Relaxed point defects in Cu2O (Pn-3m)

Each is one defect in a periodic cell, named by the atoms that it adds and removes. Nearby atoms may have rearranged, and its site needn't be the most stable one. Unless it was free, the lattice is the bulk crystal's, which may come from another functional.

B in place of one O atom (BCu36O17, charge -3), loosely relaxed in r2SCAN:
54
Lattice="0 -4.2457 -8.4914 -8.4914 0 4.2457 -4.2457 8.4914 0" pbc="T T T"
O -1.156 -3.212 -7.456
O -3.331 0.969 -7.281
Cu -4.307 -2.202 -6.374
Cu -4.331 2.312 -6.374
Cu -6.342 -0.162 -6.282
Cu -2.2 -0.104 -6.279
Cu -6.895 4.458 -6.34
O -9.56 2.881 -5.352
O -0.957 -1.049 -5.274
O -5.571 3.325 -5.35
O -5.379 -1.203 -5.078
Cu -4.174 4.301 -4.508
Cu -8.586 4.214 -4.414
Cu -2.186 -2.065 -4.318
Cu -6.531 2.197 -4.26
Cu -4.262 -0.03 -4.168
Cu -10.67 1.915 -4.188
Cu -6.777 -2.31 -4.146
Cu -8.487 -0.205 -4.14
O -7.625 5.4 -3.308
B -8.317 -3.224 -3.227
O -3.144 1.16 -3.241
O -7.435 1.02 -3.138
Cu -2.073 -0.029 -2.287
Cu -11.068 4.296 -2.331
Cu -4.173 6.264 -2.281
Cu -8.511 2.219 -2.178
Cu -6.577 4.302 -2.224
Cu -4.203 -1.953 -2.099
Cu -4.217 2.161 -2.078
Cu -6.234 0.117 -2
Cu -7.772 -1.866 -1.833
O -9.639 3.383 -1.257
O -5.281 7.328 -1.264
O -5.465 3.231 -1.192
O -5.022 -0.81 -0.895
Cu -10.674 2.28 -0.152
Cu -6.256 6.198 -0.179
Cu -8.455 4.288 -0.146
Cu -8.438 0.083 0.022
Cu -6.452 2.168 -0.019
Cu -10.365 6.46 0.032
Cu -4.3 4.017 0.109
Cu -2.636 2.153 0.292
Cu -4.329 0.399 0.415
O -11.515 5.261 0.927
O -7.264 5.168 0.994
O -7.429 1.133 1.166
Cu -8.344 6.283 2.022
Cu -6.243 0.004 2.15
Cu -10.689 4.184 2.193
Cu -8.517 2.065 2.402
O -9.778 3.09 3.35
Cu -12.17 8.073 3.942

B in place of one O atom (BCu36O17, charge -1), loosely relaxed in r2SCAN:
54
Lattice="0 -4.2457 -8.4914 -8.4914 0 4.2457 -4.2457 8.4914 0" pbc="T T T"
O -0.939 -3.16 -7.464
O -3.255 0.891 -7.335
Cu -4.261 -2.269 -6.393
Cu -4.335 2.139 -6.405
Cu -6.775 4.484 -6.412
Cu -6.344 -0.137 -6.3
Cu -2.137 -0.107 -6.266
O -5.483 3.279 -5.441
O -9.536 2.98 -5.348
O -5.373 -1.236 -5.161
O -0.965 -1.033 -5.176
Cu -8.521 4.216 -4.364
Cu -4.249 4.227 -4.421
Cu -2.175 -2.109 -4.261
Cu -6.443 2.183 -4.307
Cu -8.58 -0.041 -4.165
Cu -4.314 -0.027 -4.218
Cu -10.574 1.928 -4.168
Cu -6.547 -2.003 -3.825
B -8.109 -3.204 -3.264
O -3.181 1.129 -3.267
O -7.45 1.117 -3.165
O -7.592 5.368 -3.229
Cu -10.895 4.091 -2.605
Cu -4.25 6.254 -2.351
Cu -2.124 -0.029 -2.276
Cu -8.57 2.259 -2.206
Cu -6.536 4.271 -2.151
Cu -4.259 -1.96 -2.096
Cu -6.249 0.152 -2.07
Cu -4.269 2.135 -2.146
Cu -7.928 -1.674 -1.927
O -5.355 7.281 -1.281
O -9.695 3.389 -1.238
O -5.435 3.17 -1.137
O -5.098 -0.798 -0.91
Cu -10.664 2.254 -0.119
Cu -8.522 4.3 -0.119
Cu -6.333 6.209 -0.143
Cu -10.458 6.488 -0.018
Cu -8.476 0.109 0.144
Cu -6.38 2.159 0.115
Cu -4.289 4.032 0.072
Cu -2.567 2.108 0.313
Cu -4.269 0.339 0.384
O -11.565 5.256 0.858
O -7.332 5.177 1.022
O -7.44 1.16 1.271
Cu -8.377 6.314 2.045
Cu -10.67 4.191 2.102
Cu -6.369 -0.071 2.188
Cu -8.61 2.172 2.3
O -9.796 3.144 3.347
Cu -12.394 7.843 4.094

B in place of one O atom (BCu36O17, charge +1), loosely relaxed in r2SCAN:
54
Lattice="0 -4.2457 -8.4914 -8.4914 0 4.2457 -4.2457 8.4914 0" pbc="T T T"
O -3.281 1.04 -7.408
O -0.921 -2.864 -7.127
Cu -4.328 -2.27 -6.483
Cu -4.372 2.208 -6.434
Cu -6.83 4.493 -6.45
Cu -2.207 0.066 -6.258
O -5.527 3.307 -5.469
O -9.496 2.975 -5.365
O -5.392 -1.248 -5.19
O -1.1 -0.892 -5.137
Cu -8.5 4.196 -4.366
Cu -4.292 4.216 -4.403
Cu -6.44 2.154 -4.326
Cu -2.179 2.181 -4.334
Cu -2.22 -2.049 -4.223
Cu -8.542 -0.077 -4.165
Cu -4.297 -0.094 -4.207
Cu -10.567 1.95 -4.242
Cu -6.624 -2.301 -4.119
B -8.21 -3.206 -3.264
O -3.176 1.045 -3.223
O -7.423 1.053 -3.171
O -7.582 5.334 -3.232
Cu -10.867 4.427 -2.351
Cu -2.079 -0.011 -2.154
Cu -8.563 2.184 -2.199
Cu -6.495 4.257 -2.167
Cu -4.236 6.27 -2.243
Cu -4.322 -2.049 -2.113
Cu -6.326 0.034 -2.059
Cu -4.238 2.074 -2.112
Cu -8.059 -1.724 -1.809
O -5.384 3.171 -1.153
O -9.721 3.306 -1.247
O -5.221 7.387 -1.133
O -5.192 -0.918 -0.924
Cu -8.531 4.245 -0.159
Cu -6.268 6.272 -0.093
Cu -10.553 6.361 -0.059
Cu -4.276 4.132 0.002
Cu -6.328 2.157 0.088
Cu -8.504 0.147 0.16
Cu -4.22 0.302 0.233
Cu -2.587 2.095 0.251
O -11.629 5.203 0.936
O -7.333 5.161 0.951
O -7.374 1.14 1.242
Cu -8.387 6.24 2.021
Cu -6.22 -0.034 2.115
Cu -10.656 4.138 2.133
Cu -6.347 4.089 2.132
Cu -8.533 2.114 2.339
O -9.737 3.093 3.365
Cu -12.124 8.102 3.954

B in place of one O atom (BCu36O17, charge -2, atomic moments summing to 0.8 μB), loosely relaxed in r2SCAN:
54
Lattice="0 -4.2457 -8.4914 -8.4914 0 4.2457 -4.2457 8.4914 0" pbc="T T T"
O -1.133 -3.2 -7.439
O -3.289 0.962 -7.296
Cu -4.331 -2.223 -6.379
Cu -4.333 2.259 -6.387
Cu -6.353 -0.152 -6.308
Cu -2.154 -0.091 -6.281
Cu -6.89 4.458 -6.348
O -9.533 2.922 -5.351
O -5.535 3.315 -5.386
O -0.948 -1.06 -5.26
O -5.419 -1.221 -5.11
Cu -4.208 4.274 -4.46
Cu -8.572 4.214 -4.365
Cu -2.182 -2.08 -4.309
Cu -6.467 2.179 -4.277
Cu -4.312 -0.04 -4.199
Cu -10.599 1.94 -4.152
Cu -6.741 -2.299 -4.094
Cu -8.541 -0.13 -4.149
O -3.188 1.131 -3.252
O -7.613 5.398 -3.277
B -8.301 -3.241 -3.236
O -7.434 1.048 -3.154
Cu -11.031 4.277 -2.373
Cu -2.101 -0.033 -2.291
Cu -4.202 6.26 -2.316
Cu -8.535 2.213 -2.185
Cu -6.553 4.315 -2.19
Cu -4.252 -1.959 -2.102
Cu -4.258 2.159 -2.119
Cu -6.248 0.124 -2.018
Cu -7.794 -1.843 -1.869
O -5.288 7.331 -1.278
O -5.443 3.231 -1.164
O -9.666 3.362 -1.24
O -5.067 -0.81 -0.892
Cu -6.267 6.22 -0.178
Cu -10.683 2.25 -0.131
Cu -8.489 4.293 -0.14
Cu -8.459 0.086 0.049
Cu -6.425 2.177 0.028
Cu -10.398 6.454 0.024
Cu -4.292 4.046 0.108
Cu -2.632 2.15 0.328
Cu -4.328 0.391 0.399
O -11.53 5.242 0.916
O -7.284 5.182 0.979
O -7.439 1.138 1.19
Cu -8.349 6.283 2.03
Cu -6.279 -0.015 2.156
Cu -10.666 4.171 2.164
Cu -8.553 2.096 2.363
O -9.781 3.092 3.362
Cu -12.205 8.017 3.965

B in place of one O atom (BCu36O17, atomic moments summing to 0.9 μB), loosely relaxed in r2SCAN:
54
Lattice="0 -4.2457 -8.4914 -8.4914 0 4.2457 -4.2457 8.4914 0" pbc="T T T"
O -0.866 -3.266 -7.745
O -3.232 0.943 -7.336
Cu -4.239 -2.203 -6.43
Cu -4.351 2.151 -6.427
Cu -6.773 4.538 -6.432
Cu -6.369 -0.163 -6.298
Cu -2.113 -0.099 -6.291
O -5.501 3.31 -5.509
O -9.543 3.027 -5.333
O -5.342 -1.216 -5.166
O -0.951 -1.085 -5.241
Cu -4.282 4.241 -4.461
Cu -8.516 4.236 -4.357
Cu -2.156 -2.151 -4.304
Cu -6.418 2.219 -4.32
Cu -4.297 -0.018 -4.199
Cu -10.619 2.022 -4.166
Cu -8.504 -0.001 -4.129
Cu -6.458 -1.992 -3.808
B -8.072 -3.139 -3.314
O -3.197 1.133 -3.214
O -7.583 5.375 -3.23
O -7.366 1.125 -3.139
Cu -10.872 4.2 -2.571
Cu -2.142 -0.058 -2.254
Cu -4.283 6.201 -2.336
Cu -8.539 2.225 -2.186
Cu -4.262 -1.975 -2.082
Cu -4.265 2.146 -2.078
Cu -6.537 4.28 -2.131
Cu -6.226 0.135 -2.013
Cu -7.861 -1.729 -1.895
O -9.716 3.334 -1.254
O -5.404 7.212 -1.275
O -5.444 3.185 -1.09
O -5.112 -0.846 -0.859
Cu -10.679 2.218 -0.104
Cu -8.561 4.24 -0.107
Cu -6.397 6.17 -0.123
Cu -3.983 7.846 -0.137
Cu -10.465 6.445 0.033
Cu -8.511 0.064 0.125
Cu -6.419 2.136 0.106
Cu -4.272 4.078 0.073
Cu -4.265 0.39 0.341
Cu -2.529 2.122 0.274
O -11.598 5.215 0.867
O -7.395 5.139 1.046
O -7.49 1.13 1.256
Cu -10.67 4.207 2.136
Cu -8.424 6.262 2.092
Cu -6.403 -0.057 2.204
Cu -8.618 2.212 2.27
O -9.732 3.22 3.383
